Relaxed point defects in MgHg4Te5 (I-4)

Each is one defect in a periodic cell, named by the atoms that it adds and removes. Nearby atoms may have rearranged, and its site needn't be the most stable one. Unless it was free, the lattice is the bulk crystal's, which may come from another functional.

One Hg vacancy (Hg23Mg6Te30), relaxed in r2SCAN+rVV10:
59
Lattice="0 -10.288 0 10.288 -10.288 0 0 -20.5761 19.5252" pbc="T T T"
Mg 0.072 -10.239 0.069
Hg 8.163 -16.521 0.221
Te 5.904 -17.575 1.427
Te 2.288 -9.161 1.382
Te 4.144 -13.39 1.627
Te 8.231 -11.275 1.577
Te 0.058 -5.123 1.593
Hg 7.122 -19.408 3.114
Hg 2.946 -11.243 3.076
Hg 1.034 -7.357 3.078
Mg 5.178 -15.509 3.15
Hg 9.242 -13.354 3.182
Te 9.26 -18.555 4.815
Te 3.083 -16.474 4.781
Te 7.183 -14.442 4.816
Te 5.121 -10.322 4.787
Te 1.017 -12.324 4.863
Hg 6.162 -22.634 6.44
Hg 4.138 -18.535 6.404
Hg 2.103 -14.42 6.434
Mg 10.278 -20.57 6.476
Hg 8.265 -16.481 6.458
Te 8.233 -21.597 8.099
Te 2.047 -19.542 8.087
Te 6.162 -17.476 8.117
Te 0.022 -15.426 8.113
Te 4.133 -13.394 8.144
Hg 3.077 -21.59 9.749
Hg 9.249 -23.666 9.762
Hg 7.179 -19.548 9.763
Hg 1.048 -17.484 9.776
Mg 5.153 -15.444 9.763
Te 9.268 -28.826 11.416
Te 7.188 -24.716 11.403
Te 1.006 -22.603 11.423
Te 5.128 -20.572 11.425
Te 3.117 -16.446 11.409
Mg 10.27 -30.857 13.07
Hg 8.218 -26.778 13.085
Hg 2.053 -24.67 13.06
Hg 6.171 -22.645 13.072
Hg 4.089 -18.519 13.126
Te 8.219 -31.858 14.7
Te 6.166 -27.784 14.74
Te 0.011 -25.734 14.701
Te 4.122 -23.677 14.731
Te 2.012 -19.565 14.702
Hg 9.241 -33.951 16.339
Hg 1.157 -27.694 16.427
Mg 5.079 -25.755 16.371
Hg 3.238 -21.547 16.395
Hg 7.122 -29.909 16.479
Te 7.179 -35.015 17.936
Te 1.039 -22.605 17.927
Te 9.282 -28.787 17.953
Te 5.004 -30.598 18.139
Te 3.257 -26.985 18.087
Hg 6.112 -32.833 19.378
Hg 2.192 -24.758 19.352
